Relaxed structures: F-43m CdS(110) on P63/mmc CaIn2P2(10-10)

3 cells of CdS(110) on 1 of CaIn2P2(10-10), with [1-10] along [1-210]; the film is strained by −0.9% and −2.6% in the plane and +1.8% along its normal. The learned potential PET-MAD placed the film on the substrate, for up to three pairs of terminations. DFT then relaxed up to 6 Å on each side of the interface, with the rest of the substrate held and the rest of the film rigid, and the same atoms of each slab alone.

The interface (14 Ca, 33 Cd, 28 In, 28 P and 33 S atoms), relaxed in r2SCAN+rVV10:
136
Lattice="4.0356 0 0 0 17.422 0 0 0 60.48" pbc="T T F"
In 4.032 11.68 6.518
In 0 14.463 6.503
P 2.015 10.34 7.205
P 2.017 15.808 7.194
Ca 4.033 0.169 8.538
Ca 4.033 8.543 8.538
P 2.014 1.776 9.566
P 2.016 6.936 9.561
In 2.015 11.673 9.587
In 2.017 14.475 9.58
In 4.032 2.977 10.655
In 4.035 5.742 10.652
P 4.033 10.515 10.732
P 4.034 15.623 10.731
Ca 2.016 0.076 11.898
Ca 2.015 8.633 11.896
P 0 1.789 13.074
P 0 6.922 13.074
In 0 11.677 13.074
In 0 14.456 13.074
In 2.018 2.966 14.239
In 2.018 5.745 14.239
P 2.018 10.5 14.239
P 2.018 15.633 14.239
Ca 0 0 15.404
Ca 0 8.711 15.404
P 2.018 1.789 16.569
P 2.018 6.922 16.569
In 2.018 11.677 16.569
In 2.018 14.456 16.569
In 0 2.966 17.734
In 0 5.745 17.734
P 0 10.5 17.734
P 0 15.633 17.734
Ca 2.018 0 18.899
Ca 2.018 8.711 18.899
P 0 1.789 20.064
P 0 6.922 20.064
In 0 11.677 20.064
In 0 14.456 20.064
In 2.018 2.966 21.229
In 2.018 5.745 21.229
P 2.018 10.5 21.229
P 2.018 15.633 21.229
Ca 0 0 22.394
Ca 0 8.711 22.394
P 2.018 1.789 23.558
P 2.018 6.922 23.558
In 2.018 11.677 23.558
In 2.018 14.456 23.558
In 0 2.966 24.723
In 0 5.745 24.723
P 0 10.5 24.723
P 0 15.633 24.723
Ca 2.018 17.252 25.896
Ca 2.018 8.924 25.998
P 0.001 1.625 26.997
P 0.001 7.025 27.142
In 0.001 11.8 27.079
In 0.001 14.558 27.197
In 2.019 5.43 27.469
In 2.019 2.709 28.058
P 2.019 10.684 28.237
P 2.019 15.716 28.33
Ca 0.001 17.179 29.579
In 0.002 6.255 29.839
Ca 0.002 9.643 29.856
P 2.021 2.101 30.605
P 2.02 7.621 30.65
In 0.003 3.667 30.869
S 0.006 16.404 32.41
S 0.005 10.626 32.561
Cd 2.023 0.481 32.687
Cd 2.02 6.383 32.836
S 0.003 4.823 33.135
Cd 2.022 11.926 33.108
Cd 0.008 15.212 34.616
Cd 0.006 9.296 34.783
S 2.025 13.664 34.832
S 2.026 1.765 34.877
S 2.024 7.826 34.922
Cd 0.008 3.241 35.054
S 0.008 10.69 36.92
Cd 2.026 12.206 36.941
S 0.009 16.369 36.897
Cd 2.026 0.444 37.026
S 0.009 4.846 36.997
Cd 2.027 6.351 36.953
S 2.027 1.939 39.058
Cd 0.009 3.451 39.059
S 2.027 7.746 39.058
Cd 0.009 9.258 39.059
S 2.027 13.553 39.058
Cd 0.009 15.065 39.059
Cd 2.027 0.547 41.17
S 0.009 4.843 41.168
Cd 2.027 6.354 41.17
S 0.009 10.65 41.168
Cd 2.027 12.162 41.17
S 0.009 16.457 41.168
S 2.027 1.939 43.279
Cd 0.009 3.451 43.28
S 2.027 7.746 43.279
Cd 0.009 9.258 43.28
S 2.027 13.553 43.279
Cd 0.009 15.065 43.28
Cd 2.027 0.547 45.39
S 0.009 4.843 45.389
Cd 2.027 6.354 45.39
S 0.009 10.65 45.389
Cd 2.027 12.162 45.39
S 0.009 16.457 45.389
S 2.027 1.939 47.499
Cd 0.009 3.451 47.5
S 2.027 7.746 47.499
Cd 0.009 9.258 47.5
S 2.027 13.553 47.499
Cd 0.009 15.065 47.5
Cd 2.027 0.499 49.551
S 0.01 4.796 49.643
Cd 2.027 6.307 49.551
S 0.01 10.604 49.643
Cd 2.027 12.114 49.551
S 0.01 16.411 49.643
S 2.028 1.931 51.638
S 2.028 7.738 51.638
S 2.028 13.546 51.638
Cd 0.011 3.437 51.83
Cd 0.011 9.244 51.83
Cd 0.011 15.051 51.83
Cd 2.029 0.111 53.305
Cd 2.029 5.919 53.305
Cd 2.029 11.726 53.305
S 0.011 4.711 53.982
S 0.011 10.518 53.982
S 0.011 16.326 53.982

The strained slab of F-43m CdS(110) alone (33 Cd and 33 S atoms), relaxed in r2SCAN+rVV10:
66
Lattice="4.0356 0 0 0 17.422 0 0 0 34.56" pbc="T T F"
S 0.014 4.729 6.578
S 0.014 10.537 6.578
S 0.014 16.344 6.578
Cd 2.031 0.13 7.254
Cd 2.031 5.937 7.254
Cd 2.031 11.745 7.254
Cd 0.014 3.455 8.729
Cd 0.014 9.263 8.729
Cd 0.014 15.07 8.729
S 2.031 1.95 8.921
S 2.031 7.757 8.921
S 2.031 13.564 8.921
S 0.012 4.814 10.917
S 0.012 10.622 10.917
S 0.012 16.429 10.917
Cd 2.03 0.518 11.007
Cd 2.03 6.325 11.007
Cd 2.03 12.132 11.007
S 2.029 1.958 13.059
Cd 0.012 3.469 13.06
S 2.029 7.765 13.059
Cd 0.012 9.277 13.06
S 2.029 13.572 13.059
Cd 0.012 15.084 13.06
Cd 2.03 0.566 15.17
S 0.011 4.861 15.169
Cd 2.03 6.373 15.17
S 0.011 10.668 15.169
Cd 2.03 12.18 15.17
S 0.011 16.476 15.169
S 2.029 1.958 17.279
Cd 0.012 3.469 17.281
S 2.029 7.765 17.279
Cd 0.012 9.277 17.281
S 2.029 13.572 17.279
Cd 0.012 15.084 17.281
Cd 2.03 0.566 19.391
S 0.011 4.861 19.389
Cd 2.03 6.373 19.391
S 0.011 10.668 19.389
Cd 2.03 12.18 19.391
S 0.011 16.476 19.389
S 2.029 1.958 21.5
Cd 0.012 3.469 21.501
S 2.029 7.765 21.5
Cd 0.012 9.277 21.501
S 2.029 13.572 21.5
Cd 0.012 15.084 21.501
Cd 2.03 0.518 23.551
S 0.012 4.815 23.644
Cd 2.03 6.325 23.551
S 0.012 10.622 23.644
Cd 2.03 12.133 23.551
S 0.012 16.429 23.644
S 2.031 1.95 25.639
S 2.031 7.757 25.639
S 2.031 13.564 25.639
Cd 0.014 3.455 25.831
Cd 0.014 9.263 25.831
Cd 0.014 15.07 25.831
Cd 2.031 0.13 27.305
Cd 2.031 5.937 27.305
Cd 2.031 11.745 27.305
S 0.014 4.73 27.982
S 0.014 10.537 27.982
S 0.014 16.344 27.982
